Relaxed structures from a DFT study of Si2Cl6 adsorbed on Si-terminated TaSi2(10-12)

They can include metastable forms and reference structures, such as a clean host or a free molecule. Learned potentials proposed many of the starting structures, and made any amorphous part.

A slab (Cl6Si62Ta27), relaxed in rev-vdW-DF2 with the first 45 atoms held:
95
Lattice="14.3049 0 0 -4.6427 10.6756 0 0 0 27.5" pbc="T T F"
Si 10.787 1.638 6
Si 6.519 2.264 6.038
Si -0.298 5.197 6
Si 9.74 5.822 6.038
Si 2.923 8.755 6
Si -1.344 9.381 6.038
Si 13.721 0.529 6.488
Si 2.636 4.087 6.488
Si 5.857 7.646 6.488
Ta 8.317 0.564 6.88
Si 4.068 1.101 6.86
Ta 11.538 4.123 6.88
Si 7.289 4.66 6.86
Ta 0.454 7.681 6.88
Si 10.509 8.218 6.86
Ta 0.257 3.004 7.31
Ta 3.478 6.563 7.31
Ta 6.698 10.121 7.31
Ta 1.67 0.107 7.74
Ta 4.891 3.665 7.74
Ta 8.112 7.224 7.74
Si 9.069 3.049 7.759
Si -2.015 6.607 7.759
Si 1.205 10.166 7.759
Si 12.182 1.921 8.132
Si 1.098 5.48 8.132
Si 4.319 9.038 8.132
Si 6.761 2.045 8.581
Si 2.493 2.671 8.62
Si 9.981 5.604 8.581
Si 5.714 6.229 8.62
Si -1.103 9.162 8.581
Si 8.935 9.788 8.62
Si 9.695 0.936 9.069
Si -1.389 4.494 9.069
Si 1.831 8.053 9.069
Si 0.042 1.508 9.442
Si 3.263 5.067 9.442
Si 6.483 8.625 9.442
Ta 4.291 0.971 9.461
Ta 7.512 4.53 9.461
Ta 10.733 8.088 9.461
Ta 10.536 3.411 9.891
Ta -0.548 6.97 9.891
Ta 2.672 10.528 9.891
Ta 11.949 0.514 10.299
Si 5.046 3.443 10.312
Ta 0.866 4.074 10.299
Si 8.267 7.001 10.313
Ta 4.085 7.632 10.302
Si -2.817 10.558 10.312
Si 8.178 2.326 10.698
Si 11.399 5.885 10.696
Si 0.316 9.443 10.698
Si 12.778 3.08 11.165
Si 1.693 6.643 11.177
Si 4.913 10.2 11.174
Si 2.7 2.459 11.261
Si 5.921 6.018 11.262
Si 9.141 9.576 11.26
Si 5.648 1.361 11.715
Si 8.868 4.919 11.713
Si -2.214 8.475 11.713
Ta 0.286 1.41 12.02
Ta 3.507 4.968 12.024
Ta 6.729 8.528 12.022
Si 10.404 1.926 12.215
Si -0.682 5.485 12.211
Si 2.54 9.044 12.213
Ta 3.325 0.229 12.386
Ta 6.544 3.789 12.388
Ta 9.766 7.347 12.388
Ta 7.913 0.916 12.841
Ta 11.134 4.475 12.835
Ta 0.049 8.031 12.842
Si 12.207 0.268 12.939
Si 1.119 3.824 12.94
Si 4.346 7.385 12.944
Si 4.154 2.667 13.241
Si 7.378 6.229 13.241
Si -3.702 9.785 13.237
Si 12.78 2.663 13.562
Si 8.865 3.318 13.621
Si 1.675 6.199 13.581
Si -2.22 6.874 13.623
Si 4.91 9.77 13.578
Si 1.003 10.432 13.622
Cl 1.506 1.83 16.218
Cl 8.522 9.849 16.458
Cl 10.901 1.62 16.607
Cl -0.638 4.275 16.964
Si 12.575 0.84 17.5
Si 0.036 2.421 17.521
Cl 12.11 0.306 19.42
Cl 0.822 2.529 19.408

A slab (Cl6Si62Ta27), relaxed in rev-vdW-DF2 with the first 45 atoms held:
95
Lattice="14.3049 0 0 -4.6427 10.6756 0 0 0 27.5" pbc="T T F"
Si 10.787 1.638 6
Si 6.519 2.264 6.038
Si -0.298 5.197 6
Si 9.74 5.822 6.038
Si 2.923 8.755 6
Si -1.344 9.381 6.038
Si 13.721 0.529 6.488
Si 2.636 4.087 6.488
Si 5.857 7.646 6.488
Ta 8.317 0.564 6.88
Si 4.068 1.101 6.86
Ta 11.538 4.123 6.88
Si 7.289 4.66 6.86
Ta 0.454 7.681 6.88
Si 10.509 8.218 6.86
Ta 0.257 3.004 7.31
Ta 3.478 6.563 7.31
Ta 6.698 10.121 7.31
Ta 1.67 0.107 7.74
Ta 4.891 3.665 7.74
Ta 8.112 7.224 7.74
Si 9.069 3.049 7.759
Si -2.015 6.607 7.759
Si 1.205 10.166 7.759
Si 12.182 1.921 8.132
Si 1.098 5.48 8.132
Si 4.319 9.038 8.132
Si 6.761 2.045 8.581
Si 2.493 2.671 8.62
Si 9.981 5.604 8.581
Si 5.714 6.229 8.62
Si -1.103 9.162 8.581
Si 8.935 9.788 8.62
Si 9.695 0.936 9.069
Si -1.389 4.494 9.069
Si 1.831 8.053 9.069
Si 0.042 1.508 9.442
Si 3.263 5.067 9.442
Si 6.483 8.625 9.442
Ta 4.291 0.971 9.461
Ta 7.512 4.53 9.461
Ta 10.733 8.088 9.461
Ta 10.536 3.411 9.891
Ta -0.548 6.97 9.891
Ta 2.672 10.528 9.891
Ta 11.949 0.513 10.299
Si 5.047 3.442 10.312
Ta 0.865 4.073 10.3
Si 8.267 7.001 10.313
Ta 4.086 7.631 10.301
Si -2.817 10.559 10.312
Si 8.179 2.326 10.698
Si 11.4 5.884 10.699
Si 0.315 9.443 10.697
Si 12.777 3.082 11.169
Si 1.693 6.64 11.171
Si 4.915 10.201 11.173
Si 2.701 2.459 11.26
Si 5.923 6.018 11.261
Si 9.144 9.576 11.259
Si 5.648 1.36 11.715
Si 8.869 4.918 11.713
Si -2.215 8.478 11.711
Ta 0.288 1.411 12.02
Ta 3.508 4.969 12.024
Ta 6.73 8.528 12.024
Si 10.407 1.923 12.213
Si -0.681 5.484 12.216
Si 2.54 9.043 12.209
Ta 3.324 0.23 12.388
Ta 6.544 3.789 12.387
Ta 9.766 7.348 12.389
Ta 7.913 0.913 12.84
Ta 11.133 4.474 12.841
Ta 0.05 8.034 12.84
Si 12.216 0.264 12.94
Si 1.124 3.825 12.942
Si 4.347 7.381 12.943
Si 4.154 2.667 13.241
Si 7.38 6.226 13.241
Si -3.708 9.786 13.241
Si 12.773 2.648 13.566
Si 8.864 3.313 13.617
Si 1.691 6.215 13.572
Si -2.22 6.882 13.62
Si 4.896 9.757 13.574
Si 1.003 10.431 13.622
Cl -0.173 1.096 16.522
Cl 10.786 1.182 16.489
Cl -0.187 4.889 16.537
Cl 10.793 4.963 16.916
Si 12.465 1.798 17.497
Si -1.766 4.161 17.626
Cl 12.425 1.007 19.385
Cl -1.522 4.718 19.581

A slab (Cl6Si62Ta27), relaxed in rev-vdW-DF2 with the first 45 atoms held:
95
Lattice="14.3049 0 0 -4.6427 10.6756 0 0 0 27.5" pbc="T T F"
Si 10.787 1.638 6
Si 6.519 2.264 6.038
Si -0.298 5.197 6
Si 9.74 5.822 6.038
Si 2.923 8.755 6
Si -1.344 9.381 6.038
Si 13.721 0.529 6.488
Si 2.636 4.087 6.488
Si 5.857 7.646 6.488
Ta 8.317 0.564 6.88
Si 4.068 1.101 6.86
Ta 11.538 4.123 6.88
Si 7.289 4.66 6.86
Ta 0.454 7.681 6.88
Si 10.509 8.218 6.86
Ta 0.257 3.004 7.31
Ta 3.478 6.563 7.31
Ta 6.698 10.121 7.31
Ta 1.67 0.107 7.74
Ta 4.891 3.665 7.74
Ta 8.112 7.224 7.74
Si 9.069 3.049 7.759
Si -2.015 6.607 7.759
Si 1.205 10.166 7.759
Si 12.182 1.921 8.132
Si 1.098 5.48 8.132
Si 4.319 9.038 8.132
Si 6.761 2.045 8.581
Si 2.493 2.671 8.62
Si 9.981 5.604 8.581
Si 5.714 6.229 8.62
Si -1.103 9.162 8.581
Si 8.935 9.788 8.62
Si 9.695 0.936 9.069
Si -1.389 4.494 9.069
Si 1.831 8.053 9.069
Si 0.042 1.508 9.442
Si 3.263 5.067 9.442
Si 6.483 8.625 9.442
Ta 4.291 0.971 9.461
Ta 7.512 4.53 9.461
Ta 10.733 8.088 9.461
Ta 10.536 3.411 9.891
Ta -0.548 6.97 9.891
Ta 2.672 10.528 9.891
Ta 11.949 0.514 10.301
Si 5.047 3.442 10.312
Ta 0.865 4.073 10.298
Si 8.267 7.001 10.313
Ta 4.086 7.632 10.301
Si -2.817 10.559 10.312
Si 8.179 2.327 10.698
Si 11.4 5.884 10.698
Si 0.315 9.442 10.697
Si 12.778 3.083 11.168
Si 1.694 6.64 11.169
Si 4.915 10.202 11.175
Si 2.701 2.459 11.261
Si 5.923 6.018 11.26
Si 9.145 9.576 11.26
Si 5.648 1.36 11.715
Si 8.869 4.919 11.711
Si -2.215 8.477 11.714
Ta 0.287 1.411 12.02
Ta 3.508 4.968 12.025
Ta 6.73 8.528 12.023
Si 10.406 1.923 12.213
Si -0.681 5.484 12.214
Si 2.54 9.043 12.209
Ta 3.324 0.23 12.388
Ta 6.544 3.789 12.387
Ta 9.766 7.347 12.389
Ta 7.913 0.913 12.839
Ta 11.134 4.475 12.84
Ta 0.05 8.032 12.841
Si 12.215 0.265 12.943
Si 1.122 3.824 12.938
Si 4.347 7.38 12.942
Si 4.154 2.665 13.243
Si 7.38 6.226 13.241
Si -3.708 9.785 13.243
Si 12.772 2.65 13.566
Si 8.863 3.316 13.614
Si 1.692 6.214 13.57
Si -2.219 6.877 13.623
Si 4.893 9.754 13.576
Si 1.002 10.43 13.622
Cl 10.748 1.413 16.504
Cl 0.266 1.557 16.465
Cl -0.004 4.895 16.52
Cl 10.567 4.718 17.024
Si -0.513 3.159 17.49
Si 11.437 2.973 17.647
Cl 0.299 3.194 19.368
Cl 10.919 2.625 19.597

A slab (Cl6Si62Ta27), relaxed in rev-vdW-DF2 with the first 45 atoms held:
95
Lattice="14.3049 0 0 -4.6427 10.6756 0 0 0 27.5" pbc="T T F"
Si 10.787 1.638 6
Si 6.519 2.264 6.038
Si -0.298 5.197 6
Si 9.74 5.822 6.038
Si 2.923 8.755 6
Si -1.344 9.381 6.038
Si 13.721 0.529 6.488
Si 2.636 4.087 6.488
Si 5.857 7.646 6.488
Ta 8.317 0.564 6.88
Si 4.068 1.101 6.86
Ta 11.538 4.123 6.88
Si 7.289 4.66 6.86
Ta 0.454 7.681 6.88
Si 10.509 8.218 6.86
Ta 0.257 3.004 7.31
Ta 3.478 6.563 7.31
Ta 6.698 10.121 7.31
Ta 1.67 0.107 7.74
Ta 4.891 3.665 7.74
Ta 8.112 7.224 7.74
Si 9.069 3.049 7.759
Si -2.015 6.607 7.759
Si 1.205 10.166 7.759
Si 12.182 1.921 8.132
Si 1.098 5.48 8.132
Si 4.319 9.038 8.132
Si 6.761 2.045 8.581
Si 2.493 2.671 8.62
Si 9.981 5.604 8.581
Si 5.714 6.229 8.62
Si -1.103 9.162 8.581
Si 8.935 9.788 8.62
Si 9.695 0.936 9.069
Si -1.389 4.494 9.069
Si 1.831 8.053 9.069
Si 0.042 1.508 9.442
Si 3.263 5.067 9.442
Si 6.483 8.625 9.442
Ta 4.291 0.971 9.461
Ta 7.512 4.53 9.461
Ta 10.733 8.088 9.461
Ta 10.536 3.411 9.891
Ta -0.548 6.97 9.891
Ta 2.672 10.528 9.891
Ta 11.949 0.514 10.301
Si 5.047 3.442 10.312
Ta 0.865 4.073 10.298
Si 8.267 7.001 10.313
Ta 4.086 7.632 10.301
Si -2.817 10.559 10.312
Si 8.179 2.327 10.698
Si 11.4 5.884 10.698
Si 0.315 9.442 10.697
Si 12.778 3.083 11.168
Si 1.694 6.64 11.169
Si 4.915 10.202 11.175
Si 2.701 2.459 11.261
Si 5.923 6.018 11.26
Si 9.145 9.576 11.26
Si 5.648 1.36 11.716
Si 8.869 4.919 11.711
Si -2.215 8.477 11.714
Ta 0.288 1.411 12.02
Ta 3.508 4.968 12.024
Ta 6.73 8.528 12.023
Si 10.406 1.923 12.213
Si -0.68 5.484 12.214
Si 2.54 9.043 12.209
Ta 3.324 0.23 12.388
Ta 6.544 3.789 12.387
Ta 9.766 7.347 12.389
Ta 7.913 0.913 12.839
Ta 11.134 4.475 12.84
Ta 0.05 8.032 12.841
Si 12.216 0.266 12.943
Si 1.122 3.825 12.938
Si 4.348 7.381 12.942
Si 4.154 2.666 13.243
Si 7.38 6.226 13.241
Si -3.708 9.786 13.243
Si 12.773 2.651 13.565
Si 8.863 3.316 13.613
Si 1.694 6.216 13.569
Si -2.219 6.877 13.623
Si 4.894 9.755 13.576
Si 1.002 10.43 13.622
Cl 10.748 1.442 16.5
Cl 0.268 1.603 16.461
Cl -0.014 4.94 16.517
Cl 10.555 4.751 17.003
Si -0.52 3.202 17.484
Si 11.43 3.01 17.635
Cl 0.286 3.239 19.365
Cl 10.91 2.67 19.586

A slab (Cl6Si62Ta27), relaxed in rev-vdW-DF2 with the first 45 atoms held:
95
Lattice="14.3049 0 0 -4.6427 10.6756 0 0 0 27.5" pbc="T T F"
Si 10.787 1.638 6
Si 6.519 2.264 6.038
Si -0.298 5.197 6
Si 9.74 5.822 6.038
Si 2.923 8.755 6
Si -1.344 9.381 6.038
Si 13.721 0.529 6.488
Si 2.636 4.087 6.488
Si 5.857 7.646 6.488
Ta 8.317 0.564 6.88
Si 4.068 1.101 6.86
Ta 11.538 4.123 6.88
Si 7.289 4.66 6.86
Ta 0.454 7.681 6.88
Si 10.509 8.218 6.86
Ta 0.257 3.004 7.31
Ta 3.478 6.563 7.31
Ta 6.698 10.121 7.31
Ta 1.67 0.107 7.74
Ta 4.891 3.665 7.74
Ta 8.112 7.224 7.74
Si 9.069 3.049 7.759
Si -2.015 6.607 7.759
Si 1.205 10.166 7.759
Si 12.182 1.921 8.132
Si 1.098 5.48 8.132
Si 4.319 9.038 8.132
Si 6.761 2.045 8.581
Si 2.493 2.671 8.62
Si 9.981 5.604 8.581
Si 5.714 6.229 8.62
Si -1.103 9.162 8.581
Si 8.935 9.788 8.62
Si 9.695 0.936 9.069
Si -1.389 4.494 9.069
Si 1.831 8.053 9.069
Si 0.042 1.508 9.442
Si 3.263 5.067 9.442
Si 6.483 8.625 9.442
Ta 4.291 0.971 9.461
Ta 7.512 4.53 9.461
Ta 10.733 8.088 9.461
Ta 10.536 3.411 9.891
Ta -0.548 6.97 9.891
Ta 2.672 10.528 9.891
Ta 11.949 0.515 10.302
Si 5.046 3.441 10.313
Ta 0.865 4.073 10.302
Si 8.268 7 10.312
Ta 4.086 7.632 10.302
Si -2.817 10.559 10.313
Si 8.178 2.325 10.698
Si 11.4 5.885 10.698
Si 0.315 9.443 10.698
Si 12.777 3.084 11.175
Si 1.693 6.643 11.171
Si 4.913 10.2 11.172
Si 2.702 2.459 11.257
Si 5.922 6.018 11.256
Si 9.144 9.576 11.259
Si 5.648 1.36 11.715
Si 8.872 4.917 11.71
Si -2.214 8.478 11.715
Ta 0.288 1.411 12.024
Ta 3.509 4.969 12.021
Ta 6.73 8.529 12.02
Si 10.403 1.927 12.211
Si -0.681 5.485 12.208
Si 2.54 9.042 12.214
Ta 3.324 0.231 12.389
Ta 6.545 3.79 12.386
Ta 9.766 7.347 12.387
Ta 7.913 0.916 12.841
Ta 11.134 4.474 12.841
Ta 0.051 8.031 12.84
Si 12.21 0.264 12.945
Si 1.13 3.822 12.944
Si 4.352 7.381 12.943
Si 4.15 2.671 13.239
Si 7.383 6.228 13.232
Si -3.708 9.785 13.24
Si 12.761 2.642 13.577
Si 8.866 3.316 13.621
Si 1.675 6.199 13.571
Si -2.216 6.873 13.621
Si 4.906 9.767 13.572
Si 1.003 10.433 13.624
Cl 6.362 7.938 16.479
Cl 6.089 4.175 16.556
Cl 2.759 4.455 16.557
Cl 3.033 8.207 16.608
Si 4.488 5.016 17.515
Si 4.677 7.377 17.509
Cl 4.419 4.338 19.445
Cl 4.812 8.069 19.43
